Relaxed structures from a DFT study of Cu at the Σ11 (113)[1-10] symmetric tilt grain boundary in fcc Ir

They can include metastable forms and reference structures, such as a clean host or a free molecule. Learned potentials proposed many of the starting structures, and made any amorphous part.

A periodic cell (CuIr153), relaxed in r2SCAN with the first 21 atoms held:
154
Lattice="9.5158 -4.5086 0 0 9.0173 0 0 0 25.7641" pbc="T T T"
Ir 7.477 -2.276 0
Ir 0.68 2.233 0
Ir 3.399 2.233 0
Ir 6.117 2.233 0
Ir 8.836 2.233 0
Ir 2.039 6.741 0
Ir 4.758 6.741 0
Ir 2.039 0.203 1.291
Ir 4.758 0.203 1.291
Ir 7.477 0.203 1.291
Ir 0.68 4.712 1.291
Ir 3.399 4.712 1.291
Ir 6.117 4.712 1.291
Ir 8.836 4.712 1.291
Ir 2.039 0.203 24.473
Ir 4.758 0.203 24.473
Ir 7.477 0.203 24.473
Ir 0.68 4.712 24.473
Ir 3.399 4.712 24.473
Ir 6.117 4.712 24.473
Ir 8.836 4.712 24.473
Ir 6.12 -1.838 2.346
Ir 8.837 -1.839 2.344
Ir 2.041 2.669 2.344
Ir 4.761 2.67 2.343
Ir 7.479 2.671 2.346
Ir 0.681 7.178 2.343
Ir 3.401 7.179 2.343
Ir 0.678 0.619 3.557
Ir 3.397 0.619 3.558
Ir 6.117 0.621 3.559
Ir 8.834 0.621 3.558
Ir 2.038 5.128 3.56
Ir 4.757 5.129 3.559
Ir 7.475 5.129 3.558
Ir 4.758 -1.437 4.698
Ir 7.482 -1.436 4.707
Ir 0.679 3.072 4.695
Ir 3.396 3.072 4.695
Ir 6.11 3.073 4.707
Ir 8.835 3.072 4.698
Ir 2.038 7.581 4.699
Ir 8.84 -3.482 5.864
Ir 2.04 1.026 5.869
Ir 4.757 1.026 5.864
Ir 7.478 1.025 5.868
Ir 0.682 5.534 5.87
Ir 3.398 5.534 5.87
Ir 6.119 5.535 5.868
Ir 3.398 -1.027 7.019
Ir 6.117 -1.023 7.019
Ir 8.835 -1.024 7.022
Ir 2.038 3.485 7.026
Ir 4.756 3.485 7.02
Ir 7.475 3.485 7.018
Ir 0.678 7.991 7.019
Ir 7.483 -3.078 8.194
Ir 0.684 1.442 8.189
Ir 3.396 1.443 8.189
Ir 6.112 1.43 8.195
Ir 8.837 1.438 8.191
Ir 4.759 5.946 8.192
Ir 2.041 5.953 8.211
Ir 2.04 -0.615 9.339
Ir 4.755 -0.619 9.329
Ir 7.481 -0.617 9.325
Ir 0.686 3.892 9.325
Ir 3.394 3.893 9.325
Ir 6.117 3.892 9.326
Ir 8.841 3.889 9.329
Ir 6.116 -2.668 10.54
Ir 8.85 -2.653 10.544
Ir 2.038 1.841 10.539
Ir 7.475 1.84 10.54
Ir 4.74 1.856 10.543
Ir 0.676 6.353 10.539
Ir 3.398 6.354 10.537
Ir 0.674 -0.197 11.597
Ir 3.403 -0.197 11.597
Ir 6.12 -0.196 11.588
Ir 8.838 -0.204 11.586
Cu 2.038 4.315 11.599
Ir 4.754 4.305 11.587
Ir 7.474 4.312 11.589
Ir 4.755 -2.243 12.871
Ir 7.481 -2.233 12.88
Ir 0.68 2.285 12.878
Ir 3.404 2.284 12.879
Ir 6.119 2.276 12.879
Ir 8.845 2.265 12.871
Ir 2.042 6.794 12.894
Ir 2.04 4.314 14.148
Ir 0.679 -0.206 14.171
Ir 3.405 -0.206 14.171
Ir 6.119 -0.208 14.17
Ir 8.844 -0.206 14.161
Ir 4.755 4.302 14.161
Ir 7.48 4.301 14.17
Ir 6.119 -2.672 15.219
Ir 8.838 -2.671 15.221
Ir 2.039 1.844 15.197
Ir 4.758 1.838 15.22
Ir 7.477 1.836 15.219
Ir 0.684 6.349 15.212
Ir 3.396 6.348 15.212
Ir 2.041 -0.621 16.437
Ir 4.762 -0.619 16.437
Ir 7.478 -0.617 16.431
Ir 0.684 3.889 16.43
Ir 3.398 3.89 16.428
Ir 6.119 3.891 16.432
Ir 8.836 3.89 16.437
Ir 7.478 -3.071 17.572
Ir 0.682 1.436 17.572
Ir 3.396 1.435 17.572
Ir 6.116 1.437 17.572
Ir 8.837 1.437 17.572
Ir 2.04 5.946 17.571
Ir 4.758 5.946 17.571
Ir 3.4 -1.026 18.744
Ir 6.12 -1.027 18.744
Ir 8.841 -1.025 18.736
Ir 2.04 3.484 18.739
Ir 4.754 3.484 18.735
Ir 7.476 3.482 18.744
Ir 0.68 7.991 18.744
Ir 8.838 -3.483 19.895
Ir 2.041 1.025 19.895
Ir 4.76 1.025 19.895
Ir 7.478 1.024 19.895
Ir 0.682 5.534 19.895
Ir 3.4 5.534 19.895
Ir 6.119 5.533 19.895
Ir 4.76 -1.439 21.066
Ir 7.48 -1.438 21.066
Ir 0.682 3.07 21.066
Ir 3.402 3.07 21.066
Ir 6.119 3.07 21.065
Ir 8.838 3.069 21.067
Ir 2.041 7.579 21.068
Ir 0.681 0.619 22.205
Ir 3.399 0.619 22.205
Ir 6.118 0.618 22.203
Ir 8.837 0.618 22.204
Ir 2.04 5.127 22.205
Ir 4.759 5.127 22.204
Ir 7.478 5.127 22.203
Ir 6.12 -1.84 23.422
Ir 8.838 -1.838 23.42
Ir 2.041 2.67 23.419
Ir 4.76 2.67 23.42
Ir 7.479 2.67 23.422
Ir 0.681 7.178 23.421
Ir 3.401 7.178 23.421

A periodic cell (CuIr153), relaxed in r2SCAN with the first 21 atoms held:
154
Lattice="9.5158 -4.5086 0 0 9.0173 0 0 0 25.7641" pbc="T T T"
Ir 7.477 -2.276 0
Ir 0.68 2.233 0
Ir 3.399 2.233 0
Ir 6.117 2.233 0
Ir 8.836 2.233 0
Ir 2.039 6.741 0
Ir 4.758 6.741 0
Ir 2.039 0.203 1.291
Ir 4.758 0.203 1.291
Ir 7.477 0.203 1.291
Ir 0.68 4.712 1.291
Ir 3.399 4.712 1.291
Ir 6.117 4.712 1.291
Ir 8.836 4.712 1.291
Ir 2.039 0.203 24.473
Ir 4.758 0.203 24.473
Ir 7.477 0.203 24.473
Ir 0.68 4.712 24.473
Ir 3.399 4.712 24.473
Ir 6.117 4.712 24.473
Ir 8.836 4.712 24.473
Ir 6.12 -1.84 2.344
Ir 2.042 2.669 2.341
Ir 4.759 2.669 2.341
Ir 0.681 7.178 2.344
Ir 3.401 7.178 2.345
Ir 8.843 -1.838 2.354
Ir 7.474 2.67 2.354
Ir 0.679 0.62 3.555
Ir 3.398 0.618 3.558
Ir 6.116 0.62 3.555
Ir 8.834 0.62 3.558
Ir 2.038 5.127 3.56
Ir 4.757 5.127 3.56
Ir 7.476 5.129 3.558
Ir 4.758 -1.439 4.696
Ir 7.476 -1.437 4.695
Ir 0.681 3.073 4.7
Ir 3.397 3.072 4.694
Ir 6.114 3.073 4.7
Ir 8.835 3.072 4.695
Ir 2.037 7.578 4.695
Ir 8.842 -3.491 5.873
Ir 2.044 1.029 5.865
Ir 4.756 1.03 5.864
Ir 7.473 1.017 5.873
Ir 0.681 5.533 5.868
Ir 3.4 5.538 5.883
Ir 6.119 5.533 5.869
Ir 3.397 -1.023 7.022
Ir 6.112 -1.024 7.017
Ir 8.84 -1.022 7.018
Ir 2.037 3.483 7.016
Ir 4.759 3.483 7.014
Ir 7.472 3.487 7.017
Ir 0.683 7.993 7.016
Ir 7.476 -3.069 8.186
Ir 3.401 1.437 8.192
Ir 8.84 1.44 8.186
Ir 0.693 1.45 8.189
Ir 6.106 1.45 8.188
Ir 2.043 5.942 8.189
Ir 4.756 5.943 8.189
Ir 2.035 -0.618 9.323
Ir 4.765 -0.618 9.324
Ir 7.479 -0.616 9.324
Ir 0.679 3.893 9.324
Cu 3.4 3.885 9.296
Ir 6.122 3.892 9.323
Ir 8.836 3.892 9.325
Ir 6.103 -2.681 10.535
Ir 8.835 -2.663 10.537
Ir 2.036 1.847 10.534
Ir 4.757 1.847 10.534
Ir 7.475 1.845 10.536
Ir 0.692 6.336 10.537
Ir 3.398 6.349 10.534
Ir 0.683 -0.196 11.587
Ir 3.398 -0.199 11.582
Ir 6.115 -0.197 11.588
Ir 8.835 -0.2 11.592
Ir 2.066 4.307 11.573
Ir 4.731 4.309 11.573
Ir 7.477 4.308 11.592
Ir 4.758 -2.227 12.881
Ir 7.474 -2.221 12.867
Ir 0.678 2.281 12.877
Ir 3.401 2.275 12.854
Ir 6.125 2.282 12.876
Ir 8.845 2.287 12.867
Ir 2.045 6.789 12.881
Ir 0.682 -0.203 14.169
Ir 3.401 -0.205 14.166
Ir 6.12 -0.203 14.17
Ir 8.84 -0.203 14.17
Ir 2.039 4.301 14.159
Ir 4.762 4.301 14.158
Ir 7.479 4.306 14.168
Ir 6.118 -2.671 15.221
Ir 8.836 -2.671 15.219
Ir 2.038 1.84 15.216
Ir 4.76 1.84 15.216
Ir 7.479 1.838 15.218
Ir 0.68 6.347 15.221
Ir 3.399 6.348 15.216
Ir 2.041 -0.618 16.434
Ir 4.76 -0.618 16.434
Ir 7.478 -0.618 16.435
Ir 0.681 3.89 16.435
Ir 3.4 3.897 16.416
Ir 6.119 3.89 16.434
Ir 8.838 3.89 16.436
Ir 7.477 -3.07 17.573
Ir 0.681 1.439 17.572
Ir 3.399 1.441 17.571
Ir 6.116 1.439 17.572
Ir 8.836 1.438 17.572
Ir 2.04 5.947 17.572
Ir 4.758 5.947 17.572
Ir 3.399 -1.024 18.744
Ir 6.117 -1.025 18.744
Ir 8.837 -1.025 18.744
Ir 2.042 3.484 18.741
Ir 4.756 3.484 18.74
Ir 7.477 3.484 18.744
Ir 0.682 7.992 18.744
Ir 8.839 -3.483 19.895
Ir 2.041 1.026 19.894
Ir 4.76 1.026 19.894
Ir 7.478 1.026 19.894
Ir 0.681 5.534 19.895
Ir 3.4 5.535 19.894
Ir 6.119 5.534 19.895
Ir 4.761 -1.438 21.067
Ir 7.479 -1.437 21.066
Ir 0.682 3.071 21.067
Ir 3.401 3.071 21.066
Ir 6.12 3.071 21.067
Ir 8.839 3.071 21.066
Ir 2.041 7.579 21.067
Ir 0.68 0.619 22.205
Ir 3.4 0.619 22.205
Ir 6.119 0.619 22.204
Ir 8.837 0.619 22.204
Ir 2.041 5.127 22.205
Ir 4.759 5.128 22.205
Ir 7.478 5.128 22.204
Ir 6.119 -1.838 23.419
Ir 8.839 -1.838 23.42
Ir 2.041 2.67 23.42
Ir 4.76 2.67 23.42
Ir 7.479 2.67 23.42
Ir 0.683 7.179 23.418
Ir 3.401 7.179 23.421

A periodic cell (CuIr153), relaxed in r2SCAN with the first 21 atoms held:
154
Lattice="9.5158 -4.5086 0 0 9.0173 0 0 0 25.7641" pbc="T T T"
Ir 7.477 -2.276 0
Ir 0.68 2.233 0
Ir 3.399 2.233 0
Ir 6.117 2.233 0
Ir 8.836 2.233 0
Ir 2.039 6.741 0
Ir 4.758 6.741 0
Ir 2.039 0.203 1.291
Ir 4.758 0.203 1.291
Ir 7.477 0.203 1.291
Ir 0.68 4.712 1.291
Ir 3.399 4.712 1.291
Ir 6.117 4.712 1.291
Ir 8.836 4.712 1.291
Ir 2.039 0.203 24.473
Ir 4.758 0.203 24.473
Ir 7.477 0.203 24.473
Ir 0.68 4.712 24.473
Ir 3.399 4.712 24.473
Ir 6.117 4.712 24.473
Ir 8.836 4.712 24.473
Ir 6.12 -1.839 2.345
Ir 8.838 -1.838 2.346
Ir 2.041 2.67 2.343
Ir 4.761 2.67 2.344
Ir 7.479 2.671 2.346
Ir 0.681 7.178 2.344
Ir 3.4 7.178 2.343
Ir 0.678 0.621 3.559
Ir 3.397 0.62 3.557
Ir 6.116 0.621 3.558
Ir 8.835 0.62 3.558
Ir 2.038 5.129 3.558
Ir 4.757 5.129 3.558
Ir 7.476 5.129 3.558
Ir 4.757 -1.437 4.695
Ir 7.476 -1.435 4.699
Ir 0.679 3.074 4.697
Ir 3.398 3.072 4.697
Ir 6.116 3.074 4.697
Ir 8.835 3.073 4.698
Ir 2.038 7.58 4.695
Ir 8.842 -3.481 5.875
Ir 2.04 1.026 5.865
Ir 4.759 1.026 5.865
Ir 7.473 1.027 5.875
Ir 0.68 5.534 5.867
Ir 3.4 5.534 5.868
Ir 6.119 5.534 5.867
Ir 3.397 -1.023 7.018
Ir 6.115 -1.024 7.015
Ir 8.834 -1.023 7.021
Ir 2.038 3.484 7.021
Ir 4.757 3.485 7.022
Ir 7.477 3.485 7.02
Ir 0.68 7.994 7.014
Ir 7.478 -3.071 8.187
Ir 0.68 1.441 8.192
Ir 3.399 1.439 8.188
Ir 6.119 1.441 8.191
Ir 8.837 1.438 8.187
Ir 2.039 5.946 8.187
Ir 4.76 5.946 8.188
Ir 2.045 -0.615 9.326
Ir 4.754 -0.614 9.326
Ir 7.47 -0.626 9.334
Ir 0.682 3.892 9.332
Ir 3.4 3.888 9.344
Ir 6.117 3.893 9.332
Ir 8.845 3.883 9.334
Ir 6.114 -2.665 10.537
Ir 8.84 -2.663 10.539
Ir 2.04 1.843 10.544
Ir 4.756 1.843 10.541
Ir 7.469 1.846 10.538
Ir 3.397 6.347 10.543
Ir 0.68 6.352 10.535
Ir 0.691 -0.189 11.594
Ir 3.398 -0.204 11.602
Ir 6.105 -0.188 11.594
Ir 8.836 -0.2 11.593
Ir 2.045 4.316 11.6
Ir 4.75 4.315 11.601
Ir 7.477 4.308 11.593
Ir 4.777 -2.237 12.88
Ir 7.487 -2.234 12.881
Cu 3.402 2.242 12.881
Ir 0.671 2.287 12.88
Ir 6.133 2.287 12.88
Ir 8.83 2.275 12.88
Ir 2.025 6.781 12.88
Ir 0.694 -0.192 14.17
Ir 3.401 -0.209 14.162
Ir 6.108 -0.192 14.17
Ir 8.839 -0.204 14.171
Ir 2.049 4.31 14.162
Ir 4.753 4.312 14.162
Ir 7.479 4.306 14.171
Ir 6.116 -2.667 15.226
Ir 8.842 -2.665 15.224
Ir 2.04 1.841 15.221
Ir 4.757 1.84 15.219
Ir 7.471 1.844 15.223
Ir 0.682 6.349 15.226
Ir 3.399 6.343 15.22
Ir 2.046 -0.615 16.437
Ir 4.754 -0.616 16.437
Ir 7.471 -0.626 16.429
Ir 0.683 3.892 16.432
Ir 3.4 3.886 16.42
Ir 6.118 3.891 16.431
Ir 8.845 3.882 16.429
Ir 7.478 -3.072 17.576
Ir 0.679 1.439 17.572
Ir 3.398 1.437 17.575
Ir 6.118 1.44 17.572
Ir 8.836 1.436 17.575
Ir 2.039 5.945 17.575
Ir 4.759 5.945 17.575
Ir 3.399 -1.025 18.745
Ir 6.117 -1.025 18.749
Ir 8.835 -1.024 18.743
Ir 2.04 3.483 18.742
Ir 4.758 3.483 18.742
Ir 7.479 3.484 18.743
Ir 0.682 7.991 18.748
Ir 8.843 -3.482 19.888
Ir 2.041 1.024 19.898
Ir 4.759 1.025 19.898
Ir 7.474 1.026 19.888
Ir 0.681 5.533 19.896
Ir 3.4 5.533 19.895
Ir 6.12 5.533 19.896
Ir 4.76 -1.438 21.068
Ir 7.48 -1.438 21.065
Ir 0.682 3.071 21.067
Ir 3.401 3.07 21.066
Ir 6.119 3.072 21.067
Ir 8.838 3.071 21.065
Ir 2.042 7.579 21.069
Ir 0.68 0.619 22.205
Ir 3.4 0.619 22.206
Ir 6.119 0.619 22.205
Ir 8.837 0.619 22.205
Ir 2.04 5.127 22.205
Ir 4.758 5.127 22.206
Ir 7.478 5.127 22.206
Ir 6.12 -1.839 23.419
Ir 8.838 -1.838 23.418
Ir 2.041 2.67 23.42
Ir 4.76 2.67 23.42
Ir 7.479 2.67 23.418
Ir 0.681 7.178 23.42
Ir 3.401 7.178 23.421

A periodic cell (CuIr153), relaxed in r2SCAN with the first 21 atoms held:
154
Lattice="9.5158 -4.5086 0 0 9.0173 0 0 0 25.7641" pbc="T T T"
Ir 7.477 -2.276 0
Ir 0.68 2.233 0
Ir 3.399 2.233 0
Ir 6.117 2.233 0
Ir 8.836 2.233 0
Ir 2.039 6.741 0
Ir 4.758 6.741 0
Ir 2.039 0.203 1.291
Ir 4.758 0.203 1.291
Ir 7.477 0.203 1.291
Ir 0.68 4.712 1.291
Ir 3.399 4.712 1.291
Ir 6.117 4.712 1.291
Ir 8.836 4.712 1.291
Ir 2.039 0.203 24.473
Ir 4.758 0.203 24.473
Ir 7.477 0.203 24.473
Ir 0.68 4.712 24.473
Ir 3.399 4.712 24.473
Ir 6.117 4.712 24.473
Ir 8.836 4.712 24.473
Ir 6.12 -1.838 2.345
Ir 8.839 -1.838 2.343
Ir 2.043 2.669 2.343
Ir 4.761 2.67 2.344
Ir 7.479 2.67 2.344
Ir 0.682 7.177 2.341
Ir 3.401 7.177 2.341
Ir 0.678 0.62 3.556
Ir 3.398 0.619 3.556
Ir 6.11 0.62 3.564
Ir 8.835 0.619 3.559
Ir 2.038 5.128 3.559
Ir 4.757 5.128 3.559
Ir 7.483 5.129 3.565
Ir 4.756 -1.438 4.692
Ir 7.474 -1.437 4.694
Ir 0.68 3.071 4.697
Ir 3.398 3.071 4.697
Ir 6.118 3.072 4.694
Ir 8.836 3.07 4.693
Ir 2.038 7.58 4.697
Ir 8.837 -3.484 5.868
Ir 2.041 1.024 5.866
Ir 4.761 1.025 5.867
Ir 7.479 1.026 5.864
Ir 0.68 5.532 5.866
Ir 3.402 5.531 5.866
Ir 6.118 5.535 5.864
Ir 3.396 -1.022 7.014
Ir 6.113 -1.033 7.026
Ir 8.832 -1.027 7.019
Ir 2.038 3.487 7.03
Ir 4.76 3.483 7.018
Ir 7.479 3.476 7.025
Ir 0.68 7.996 7.014
Ir 7.482 -3.07 8.188
Ir 0.682 1.439 8.184
Ir 3.4 1.439 8.182
Ir 6.115 1.438 8.188
Ir 8.843 1.434 8.188
Ir 4.753 5.942 8.19
Ir 2.041 5.953 8.191
Ir 2.04 -0.616 9.329
Ir 4.744 -0.607 9.33
Ir 7.479 -0.619 9.326
Ir 0.685 3.884 9.327
Ir 3.395 3.882 9.328
Ir 6.118 3.888 9.326
Ir 8.853 3.902 9.331
Ir 6.116 -2.669 10.541
Ir 8.841 -2.669 10.541
Cu 2.039 1.847 10.526
Ir 4.749 1.839 10.541
Ir 7.475 1.839 10.541
Ir 0.67 6.351 10.537
Ir 3.405 6.351 10.537
Ir 0.687 -0.192 11.587
Ir 3.391 -0.193 11.588
Ir 6.114 -0.2 11.589
Ir 8.85 -0.216 11.585
Ir 2.038 4.307 11.581
Ir 4.744 4.292 11.585
Ir 7.479 4.309 11.589
Ir 4.747 -2.221 12.883
Ir 7.485 -2.233 12.879
Ir 0.682 2.282 12.89
Ir 3.401 2.281 12.888
Ir 6.114 2.276 12.879
Ir 8.853 2.288 12.883
Ir 2.042 6.775 12.871
Ir 0.687 -0.192 14.164
Ir 3.398 -0.193 14.164
Ir 6.119 -0.201 14.168
Ir 8.837 -0.191 14.164
Ir 2.041 4.287 14.165
Ir 4.761 4.318 14.163
Ir 7.481 4.309 14.167
Ir 6.117 -2.668 15.218
Ir 8.836 -2.665 15.225
Ir 2.04 1.842 15.22
Ir 4.759 1.844 15.223
Ir 7.478 1.841 15.218
Ir 0.682 6.352 15.22
Ir 3.397 6.352 15.22
Ir 2.041 -0.619 16.436
Ir 4.758 -0.618 16.436
Ir 7.478 -0.615 16.434
Ir 0.681 3.893 16.437
Ir 3.4 3.892 16.437
Ir 6.12 3.893 16.434
Ir 8.839 3.891 16.435
Ir 7.481 -3.068 17.567
Ir 0.68 1.44 17.576
Ir 3.398 1.44 17.576
Ir 6.114 1.441 17.567
Ir 8.837 1.441 17.573
Ir 2.04 5.949 17.573
Ir 4.758 5.95 17.574
Ir 3.399 -1.023 18.746
Ir 6.118 -1.023 18.744
Ir 8.837 -1.022 18.745
Ir 2.04 3.485 18.743
Ir 4.759 3.487 18.745
Ir 7.477 3.486 18.744
Ir 0.681 7.994 18.745
Ir 8.837 -3.482 19.896
Ir 2.041 1.026 19.897
Ir 4.761 1.027 19.897
Ir 7.478 1.027 19.895
Ir 0.681 5.535 19.897
Ir 3.401 5.535 19.896
Ir 6.12 5.536 19.895
Ir 4.761 -1.437 21.067
Ir 7.479 -1.436 21.066
Ir 0.681 3.071 21.067
Ir 3.401 3.072 21.066
Ir 6.12 3.072 21.066
Ir 8.838 3.072 21.066
Ir 2.041 7.58 21.067
Ir 0.68 0.62 22.206
Ir 3.4 0.62 22.206
Ir 6.118 0.62 22.205
Ir 8.838 0.62 22.206
Ir 2.04 5.128 22.205
Ir 4.758 5.129 22.206
Ir 7.478 5.128 22.205
Ir 6.119 -1.838 23.421
Ir 8.838 -1.838 23.421
Ir 2.042 2.67 23.42
Ir 4.76 2.671 23.42
Ir 7.479 2.671 23.421
Ir 0.682 7.179 23.421
Ir 3.4 7.179 23.42

A slab (CuIr153), relaxed in r2SCAN with the first 21 atoms held:
154
Lattice="9.5158 -4.5086 0 0 9.0173 0 0 0 37.1" pbc="T T F"
Ir 2.036 0.199 17.839
Ir 4.755 0.199 17.839
Ir 7.474 0.199 17.839
Ir 0.677 4.708 17.839
Ir 3.396 4.707 17.839
Ir 6.114 4.707 17.839
Ir 8.833 4.707 17.839
Ir 7.474 -2.278 19.133
Ir 0.677 2.231 19.133
Ir 3.396 2.231 19.133
Ir 6.114 2.231 19.133
Ir 8.833 2.231 19.133
Ir 2.036 6.739 19.133
Ir 4.755 6.739 19.133
Ir 2.036 0.206 20.416
Ir 4.755 0.206 20.416
Ir 7.474 0.206 20.416
Ir 0.677 4.715 20.416
Ir 3.396 4.715 20.416
Ir 6.114 4.715 20.416
Ir 8.833 4.715 20.416
Ir 4.755 -2.202 6.493
Ir 7.474 -2.202 6.493
Ir 0.676 2.306 6.493
Ir 3.396 2.306 6.492
Ir 6.114 2.306 6.493
Ir 8.833 2.306 6.493
Ir 2.036 6.815 6.493
Ir 0.674 -0.18 7.389
Ir 3.393 -0.18 7.389
Ir 6.112 -0.18 7.389
Ir 8.83 -0.18 7.389
Ir 2.033 4.328 7.389
Ir 4.752 4.328 7.389
Ir 7.471 4.328 7.389
Ir 6.114 -2.697 8.665
Ir 8.833 -2.696 8.665
Ir 2.036 1.812 8.665
Ir 4.754 1.812 8.665
Ir 7.473 1.812 8.665
Ir 0.676 6.321 8.665
Ir 3.395 6.321 8.665
Ir 2.037 -0.617 9.792
Ir 4.756 -0.617 9.792
Ir 7.475 -0.617 9.792
Ir 0.678 3.892 9.792
Ir 3.397 3.892 9.792
Ir 6.115 3.892 9.792
Ir 8.834 3.892 9.792
Ir 7.473 -3.077 10.942
Ir 0.676 1.432 10.943
Ir 3.394 1.432 10.943
Ir 6.113 1.432 10.942
Ir 8.832 1.432 10.943
Ir 2.035 5.941 10.943
Ir 4.754 5.941 10.942
Ir 3.395 -1.027 12.097
Ir 6.113 -1.027 12.098
Ir 8.832 -1.027 12.098
Ir 2.035 3.481 12.098
Ir 4.754 3.481 12.098
Ir 7.473 3.481 12.098
Ir 0.676 7.99 12.098
Ir 8.833 -3.484 13.275
Ir 2.036 1.024 13.275
Ir 4.755 1.024 13.275
Ir 7.474 1.024 13.275
Ir 0.677 5.533 13.275
Ir 3.395 5.533 13.275
Ir 6.114 5.533 13.275
Ir 4.754 -1.438 14.425
Ir 7.473 -1.438 14.424
Ir 0.676 3.07 14.425
Ir 3.395 3.07 14.425
Ir 6.114 3.07 14.425
Ir 8.833 3.07 14.425
Ir 2.036 7.579 14.426
Ir 0.676 0.617 15.578
Ir 3.394 0.617 15.578
Ir 6.114 0.617 15.578
Ir 8.832 0.617 15.578
Ir 2.035 5.125 15.578
Ir 4.754 5.126 15.578
Ir 7.473 5.126 15.578
Ir 6.115 -1.842 16.788
Ir 8.834 -1.841 16.787
Ir 2.037 2.667 16.788
Ir 4.756 2.667 16.787
Ir 7.475 2.667 16.788
Ir 0.677 7.175 16.788
Ir 3.397 7.175 16.788
Ir 6.115 -1.835 21.471
Ir 8.833 -1.837 21.47
Ir 2.036 2.672 21.469
Ir 4.755 2.672 21.469
Ir 7.473 2.673 21.472
Ir 0.676 7.18 21.466
Ir 3.395 7.181 21.467
Ir 0.676 0.622 22.689
Ir 3.396 0.621 22.689
Ir 6.115 0.623 22.688
Ir 8.831 0.623 22.688
Ir 2.037 5.131 22.692
Ir 4.757 5.133 22.688
Ir 7.472 5.131 22.688
Ir 4.756 -1.433 23.815
Ir 7.48 -1.431 23.826
Ir 0.679 3.076 23.816
Ir 3.394 3.076 23.816
Ir 6.109 3.077 23.827
Ir 8.834 3.075 23.815
Ir 2.036 7.586 23.815
Ir 8.835 -3.482 25
Ir 2.036 1.029 25.006
Ir 4.752 1.027 25
Ir 7.473 1.031 25.003
Ir 0.677 5.536 25.002
Ir 3.395 5.536 25.002
Ir 6.115 5.54 25.003
Ir 3.393 -1.027 26.145
Ir 8.83 -1.023 26.148
Ir 4.756 3.487 26.149
Ir 0.677 7.99 26.145
Ir 6.113 -1.02 26.156
Ir 2.035 3.487 26.151
Ir 7.474 3.489 26.156
Ir 7.478 -3.078 27.31
Ir 0.673 1.447 27.308
Ir 3.399 1.448 27.307
Ir 6.112 1.429 27.309
Ir 8.828 1.435 27.309
Ir 2.036 5.949 27.331
Ir 4.76 5.943 27.309
Ir 2.036 -0.641 28.449
Ir 4.74 -0.643 28.426
Ir 7.482 -0.639 28.427
Ir 0.69 3.878 28.436
Ir 3.384 3.879 28.436
Ir 6.108 3.87 28.428
Ir 8.85 3.864 28.427
Ir 2.037 1.842 29.637
Ir 6.123 -2.624 29.713
Ir 8.842 -2.618 29.713
Ir 4.742 1.89 29.713
Ir 7.462 1.886 29.715
Ir 0.659 6.37 29.651
Ir 3.412 6.372 29.651
Ir 0.666 -0.144 30.616
Ir 3.407 -0.146 30.616
Ir 6.108 -0.14 30.596
Ir 8.798 -0.146 30.599
Cu 2.039 4.354 30.607
Ir 4.791 4.362 30.598
Ir 7.48 4.368 30.597
